Relaxed structures: F-43m BeSe(110) on P-3m1 Ba3MgNb2O9(11-20)

4 cells of BeSe(110) on 1 of Ba3MgNb2O9(11-20), with [1-10] along [0001]; the film is strained by −3.0% and −3.2% in the plane and +1.8% along its normal. The learned potential PET-MAD placed the film on the substrate, for up to three pairs of terminations. DFT then relaxed up to 6 Å on each side of the interface, with the rest of the substrate held and the rest of the film rigid, and the same atoms of each slab alone.

The interface (21 Ba, 40 Be, 7 Mg, 14 Nb, 63 O and 40 Se atoms), relaxed in r2SCAN+rVV10:
185
Lattice="7.0718 0 0 0 9.9798 0 0 0 51.84" pbc="T T F"
O 4.806 4.136 6.606
O 2.356 5.951 6.685
O 0.17 2.381 6.893
Ba 2.38 3.408 7.614
Nb 5.79 3.184 7.782
O 4.673 1.572 7.879
Ba 4.766 6.402 7.942
O 2.204 8.438 7.895
O 0.069 5.145 8.015
Ba 0.015 0.077 8.088
Nb 1.397 6.604 8.069
Mg 3.486 9.957 8.261
O 4.799 4.097 9.34
O 7.027 7.564 9.315
O 2.245 0.911 9.401
O 2.428 5.938 9.449
O 4.769 9.073 9.401
O 6.997 2.426 9.557
Nb 1.239 1.742 10.847
Mg 3.589 4.96 10.844
Ba 7.038 4.958 10.812
Ba 4.705 1.726 10.851
O 2.304 3.313 10.863
O 4.804 6.685 10.871
Ba 2.358 8.35 10.941
Nb 5.828 8.313 10.857
O 0.001 9.942 10.863
O 2.307 0.854 12.261
O 0 2.495 12.3
O 4.765 4.136 12.339
O 2.307 5.844 12.339
O 0 7.485 12.3
O 4.765 9.126 12.261
Ba 0 0 13.74
Mg 3.536 0 13.74
O 4.765 1.708 13.74
Ba 2.356 3.327 13.74
Nb 5.804 3.327 13.74
O 0 4.99 13.74
Nb 1.267 6.653 13.74
Ba 4.716 6.653 13.74
O 2.307 8.271 13.74
O 4.765 4.136 15.142
O 2.307 5.844 15.142
O 2.307 0.854 15.22
O 0 2.495 15.181
O 0 7.485 15.181
O 4.765 9.126 15.22
O 0 0 16.621
Nb 1.267 1.663 16.621
Ba 4.716 1.663 16.621
O 2.307 3.282 16.621
Ba 0 4.99 16.621
Mg 3.536 4.99 16.621
O 4.765 6.698 16.621
Ba 2.356 8.316 16.621
Nb 5.804 8.316 16.621
O 2.307 0.854 18.023
O 4.765 9.126 18.023
O 0 2.495 18.062
O 4.765 4.136 18.101
O 2.307 5.844 18.101
O 0 7.485 18.062
Ba 0 0 19.502
Mg 3.536 0 19.502
O 4.765 1.708 19.502
Ba 2.356 3.327 19.502
Nb 5.804 3.327 19.502
O 0 4.99 19.502
Nb 1.267 6.653 19.502
Ba 4.716 6.653 19.502
O 2.307 8.271 19.502
O 0 2.495 20.943
O 4.765 4.136 20.904
O 2.307 5.844 20.904
O 0 7.485 20.943
O 2.307 0.854 20.982
O 4.765 9.126 20.982
Ba 2.356 8.372 22.318
Nb 1.246 1.721 22.401
Ba 4.721 1.725 22.41
O 2.336 3.276 22.388
Mg 3.586 4.969 22.384
Ba 7.018 4.96 22.352
O 4.79 6.713 22.375
Nb 5.807 8.337 22.384
O 7.067 9.947 22.391
O 7.012 2.511 23.613
O 2.334 5.923 23.712
O 2.242 0.861 23.881
O 4.731 4.179 23.922
O 7.033 7.566 23.926
O 4.766 9.079 23.872
O 7.005 5.132 25.045
Nb 1.296 6.573 25.06
Mg 3.513 9.956 25.137
O 4.857 1.69 25.197
Ba 0.011 0.09 25.284
Ba 4.712 6.543 25.337
O 2.241 8.246 25.322
Ba 2.578 3.232 25.417
Nb 5.928 3.313 25.367
O 0.311 2.547 26.145
O 2.213 5.543 26.402
O 5.033 4.186 26.839
Se 3.385 0.618 27.799
Be 1.902 5.805 27.86
Be 5.217 4.905 28.197
Se 6.98 6.496 28.217
Se 6.95 0.989 28.509
Se 3.722 6.5 28.587
Be 1.688 9.918 28.873
Be 5.127 9.963 28.885
Se 1.712 3.691 30.157
Se 5.304 3.662 30.201
Be 7.067 2.346 30.312
Be 7.012 7.355 30.283
Be 3.543 7.349 30.516
Se 1.743 8.586 30.513
Be 3.474 2.657 30.637
Se 5.256 8.658 30.556
Be 1.71 4.796 32.135
Se 3.499 1.176 32.224
Se 7.049 1.209 32.233
Be 5.286 4.829 32.168
Se 7.035 6.123 32.174
Se 3.494 6.073 32.274
Be 1.706 9.884 32.276
Be 5.306 9.919 32.307
Be 3.5 2.371 34.081
Be 7.036 2.371 34.081
Se 1.733 3.65 34.08
Se 5.269 3.65 34.08
Be 3.5 7.361 34.081
Be 7.036 7.361 34.081
Se 1.733 8.64 34.08
Se 5.269 8.64 34.08
Se 3.501 1.155 35.936
Se 7.037 1.155 35.936
Be 1.732 4.866 35.937
Be 5.268 4.866 35.937
Se 3.501 6.145 35.936
Se 7.037 6.145 35.936
Be 1.732 9.856 35.937
Be 5.268 9.856 35.937
Be 3.5 2.371 37.793
Be 7.036 2.371 37.793
Se 1.733 3.65 37.792
Se 5.269 3.65 37.792
Be 3.5 7.361 37.793
Be 7.036 7.361 37.793
Se 1.733 8.64 37.792
Se 5.269 8.64 37.792
Se 3.501 1.155 39.648
Se 7.037 1.155 39.648
Be 1.732 4.866 39.649
Be 5.268 4.866 39.649
Se 3.501 6.145 39.648
Se 7.037 6.145 39.648
Be 1.732 9.856 39.649
Be 5.268 9.856 39.649
Be 3.502 2.38 41.475
Be 7.038 2.38 41.475
Se 1.734 3.66 41.508
Se 5.27 3.66 41.508
Be 3.502 7.37 41.475
Be 7.038 7.37 41.475
Se 1.734 8.65 41.508
Se 5.27 8.65 41.508
Se 3.503 1.156 43.325
Se 7.039 1.156 43.325
Se 3.503 6.146 43.325
Se 7.039 6.146 43.325
Be 1.735 4.856 43.414
Be 5.271 4.856 43.414
Be 1.735 9.846 43.414
Be 5.271 9.846 43.414
Be 3.501 2.747 44.775
Be 7.037 2.747 44.775
Be 3.501 7.737 44.775
Be 7.037 7.737 44.775
Se 1.734 3.759 45.35
Se 5.269 3.759 45.35
Se 1.734 8.749 45.35
Se 5.269 8.749 45.35

The strained slab of F-43m BeSe(110) alone (40 Be and 40 Se atoms), relaxed in r2SCAN+rVV10:
80
Lattice="7.0718 0 0 0 9.9798 0 0 0 30.24" pbc="T T F"
Se 3.494 1.255 6.619
Se 7.03 1.255 6.619
Se 3.494 6.245 6.619
Se 7.03 6.245 6.619
Be 1.726 0.228 7.19
Be 5.262 0.228 7.19
Be 1.726 5.218 7.19
Be 5.262 5.218 7.19
Be 3.494 2.357 8.557
Be 7.03 2.357 8.557
Be 3.494 7.347 8.557
Be 7.03 7.347 8.557
Se 1.726 3.647 8.654
Se 5.262 3.647 8.654
Se 1.726 8.637 8.654
Se 5.262 8.637 8.654
Se 3.494 1.165 10.469
Se 7.03 1.165 10.469
Be 1.726 4.87 10.506
Be 5.262 4.87 10.506
Se 3.494 6.155 10.469
Se 7.03 6.155 10.469
Be 1.726 9.86 10.506
Be 5.262 9.86 10.506
Be 3.493 2.368 12.336
Be 7.029 2.368 12.336
Se 1.726 3.646 12.336
Se 5.262 3.646 12.336
Be 3.493 7.357 12.336
Be 7.029 7.357 12.336
Se 1.726 8.636 12.336
Se 5.262 8.636 12.336
Se 3.494 1.152 14.192
Se 7.03 1.152 14.192
Be 1.725 4.862 14.192
Be 5.261 4.862 14.192
Se 3.494 6.141 14.192
Se 7.03 6.141 14.192
Be 1.725 9.852 14.192
Be 5.261 9.852 14.192
Be 3.493 2.368 16.048
Be 7.029 2.368 16.048
Se 1.726 3.646 16.048
Se 5.262 3.646 16.048
Be 3.493 7.357 16.048
Be 7.029 7.357 16.048
Se 1.726 8.636 16.048
Se 5.262 8.636 16.048
Se 3.494 1.152 17.904
Se 7.03 1.152 17.904
Be 1.725 4.862 17.904
Be 5.261 4.862 17.904
Se 3.494 6.141 17.904
Se 7.03 6.141 17.904
Be 1.725 9.852 17.904
Be 5.261 9.852 17.904
Be 3.495 2.377 19.73
Be 7.03 2.377 19.73
Be 3.495 7.367 19.73
Be 7.03 7.367 19.73
Se 1.727 3.657 19.764
Se 5.263 3.657 19.764
Se 1.727 8.647 19.764
Se 5.263 8.647 19.764
Se 3.496 1.153 21.58
Se 7.032 1.153 21.58
Se 3.496 6.143 21.58
Se 7.032 6.143 21.58
Be 1.728 4.853 21.67
Be 5.264 4.853 21.67
Be 1.728 9.843 21.67
Be 5.264 9.843 21.67
Be 3.494 2.744 23.03
Be 7.029 2.744 23.03
Be 3.494 7.734 23.03
Be 7.029 7.734 23.03
Se 1.726 3.755 23.606
Se 5.262 3.755 23.606
Se 1.726 8.745 23.606
Se 5.262 8.745 23.606
